Relaxed structures from a DFT study of the Σ59 (553)[1-10] symmetric tilt grain boundary in fcc Au

They can include metastable forms and reference structures, such as a clean host or a free molecule. Learned potentials proposed many of the starting structures, and made any amorphous part.

One form of the boundary (Au46), relaxed in r2SCAN:
{"group": "Cmc2_1", "cell": {"a": 2.916, "b": 22.402, "c": 25.406}, "sites": [["Au", "4a", 0, 0.0106, 0.3614], ["Au", "4a", 0, 0.0416, 0.9662], ["Au", "4a", 0, 0.0544, 0.2547], ["Au", "4a", 0, 0.075, 0.6327], ["Au", "4a", 0, 0.0923, 0.0722], ["Au", "4a", 0, 0.1276, 0.5249], ["Au", "4a", 0, 0.142, 0.1783], ["Au", "4a", 0, 0.1641, 0.7999], ["Au", "4a", 0, 0.1778, 0.4165], ["Au", "4a", 0, 0.2138, 0.9011], ["Au", "4a", 0, 0.2252, 0.3054], ["Au", "4a", 0, 0.2546, 0.7062], ["Au", "4a", 0, 0.2626, 0.0043], ["Au", "4a", 0, 0.2973, 0.594], ["Au", "4a", 0, 0.3109, 0.1073], ["Au", "4a", 0, 0.3472, 0.4884], ["Au", "4a", 0, 0.3579, 0.2064], ["Au", "4a", 0, 0.3796, 0.8316], ["Au", "4a", 0, 0.3972, 0.3842], ["Au", "4a", 0, 0.4309, 0.9432], ["Au", "4a", 0, 0.4479, 0.2799], ["Au", "4a", 0, 0.4685, 0.6593], ["Au", "4a", 0, 0.483, 0.0502]]}

One form of the boundary (Au46), relaxed in r2SCAN:
{"group": "Cmc2_1", "cell": {"a": 2.916, "b": 22.402, "c": 25.442}, "sites": [["Au", "4a", 0, 0.0076, 0.2189], ["Au", "4a", 0, 0.0438, 0.618], ["Au", "4a", 0, 0.0569, 0.3266], ["Au", "4a", 0, 0.0643, 0.8053], ["Au", "4a", 0, 0.0722, 0.9486], ["Au", "4a", 0, 0.092, 0.5114], ["Au", "4a", 0, 0.127, 0.0555], ["Au", "4a", 0, 0.1428, 0.4068], ["Au", "4a", 0, 0.1794, 0.1662], ["Au", "4a", 0, 0.1903, 0.7865], ["Au", "4a", 0, 0.1996, 0.302], ["Au", "4a", 0, 0.2128, 0.6812], ["Au", "4a", 0, 0.2486, 0.8894], ["Au", "4a", 0, 0.2634, 0.5791], ["Au", "4a", 0, 0.2979, 0.9937], ["Au", "4a", 0, 0.3125, 0.475], ["Au", "4a", 0, 0.3485, 0.0975], ["Au", "4a", 0, 0.3621, 0.3736], ["Au", "4a", 0, 0.385, 0.7445], ["Au", "4a", 0, 0.3942, 0.2087], ["Au", "4a", 0, 0.4311, 0.6369], ["Au", "4a", 0, 0.4668, 0.9219], ["Au", "4a", 0, 0.4839, 0.5325]]}

One form of the boundary (Au46), relaxed in r2SCAN:
{"group": "Cmc2_1", "cell": {"a": 2.916, "b": 22.402, "c": 25.442}, "sites": [["Au", "4a", 0, 0.0161, 0.4332], ["Au", "4a", 0, 0.0332, 0.0438], ["Au", "4a", 0, 0.0689, 0.3288], ["Au", "4a", 0, 0.1058, 0.757], ["Au", "4a", 0, 0.115, 0.2213], ["Au", "4a", 0, 0.1379, 0.5921], ["Au", "4a", 0, 0.1515, 0.8683], ["Au", "4a", 0, 0.1875, 0.4908], ["Au", "4a", 0, 0.2021, 0.972], ["Au", "4a", 0, 0.2366, 0.3866], ["Au", "4a", 0, 0.2514, 0.0764], ["Au", "4a", 0, 0.2872, 0.2846], ["Au", "4a", 0, 0.3004, 0.6637], ["Au", "4a", 0, 0.3097, 0.1793], ["Au", "4a", 0, 0.3206, 0.7995], ["Au", "4a", 0, 0.3572, 0.559], ["Au", "4a", 0, 0.373, 0.9102], ["Au", "4a", 0, 0.408, 0.4543], ["Au", "4a", 0, 0.4278, 0.0171], ["Au", "4a", 0, 0.4357, 0.1605], ["Au", "4a", 0, 0.4431, 0.6392], ["Au", "4a", 0, 0.4562, 0.3478], ["Au", "4a", 0, 0.4925, 0.7469]]}

One form of the boundary (Au46), relaxed in r2SCAN:
{"group": "Cmc2_1", "cell": {"a": 2.916, "b": 22.402, "c": 25.442}, "sites": [["Au", "4a", 0, 0.0161, 0.5528], ["Au", "4a", 0, 0.0332, 0.1634], ["Au", "4a", 0, 0.0689, 0.4485], ["Au", "4a", 0, 0.1058, 0.8766], ["Au", "4a", 0, 0.115, 0.3409], ["Au", "4a", 0, 0.1379, 0.7118], ["Au", "4a", 0, 0.1516, 0.9879], ["Au", "4a", 0, 0.1875, 0.6104], ["Au", "4a", 0, 0.2021, 0.0916], ["Au", "4a", 0, 0.2366, 0.5062], ["Au", "4a", 0, 0.2514, 0.196], ["Au", "4a", 0, 0.2872, 0.4042], ["Au", "4a", 0, 0.3004, 0.7834], ["Au", "4a", 0, 0.3097, 0.2989], ["Au", "4a", 0, 0.3206, 0.9191], ["Au", "4a", 0, 0.3572, 0.6786], ["Au", "4a", 0, 0.373, 0.0298], ["Au", "4a", 0, 0.408, 0.5739], ["Au", "4a", 0, 0.4278, 0.1368], ["Au", "4a", 0, 0.4357, 0.2801], ["Au", "4a", 0, 0.4431, 0.7588], ["Au", "4a", 0, 0.4561, 0.4674], ["Au", "4a", 0, 0.4925, 0.8665]]}

The cleaved cell (Au46), relaxed in r2SCAN:
46
Lattice="2.9164 0 0 -1.4582 11.2008 0 0 0 38.4056" pbc="T T F"
Au 0.729 6.629 7.152
Au 2.187 4.261 7.478
Au 0.729 1.941 8.009
Au 0.729 10.789 8.483
Au -0.73 8.379 8.837
Au 0.729 5.777 9.774
Au 2.187 3.308 10.256
Au 0.729 0.853 10.737
Au 0.729 9.555 11.134
Au -0.73 7.155 11.78
Au 0.729 4.661 12.389
Au 2.187 2.178 12.925
Au -0.73 10.915 13.338
Au 0.729 8.459 13.876
Au -0.73 5.989 14.508
Au 0.729 3.552 15.063
Au 2.187 1.096 15.611
Au -0.73 9.879 15.959
Au 0.729 7.317 16.589
Au 2.187 4.936 17.286
Au 0.729 2.45 17.771
Au 2.187 0.127 18.463
Au -0.73 8.808 18.468
Au 0.729 4.409 19.701
Au -0.73 6.788 20.324
Au 0.729 9.291 20.842
Au 0.729 0.573 20.983
Au 2.187 2.923 21.649
Au 0.729 5.376 22.415
Au -0.73 7.893 22.984
Au 0.729 10.404 23.407
Au 0.729 1.633 23.803
Au 2.187 4.046 24.496
Au 0.729 6.488 25.092
Au -0.73 9.013 25.576
Au 2.187 0.321 26.012
Au 0.729 2.786 26.6
Au 2.187 5.172 27.286
Au 0.729 7.666 27.706
Au -0.73 10.15 28.184
Au 2.187 1.423 28.624
Au 0.729 3.995 29.573
Au -0.73 6.401 29.956
Au 0.729 8.75 30.429
Au -0.73 11.069 30.949
Au 2.187 2.234 31.253
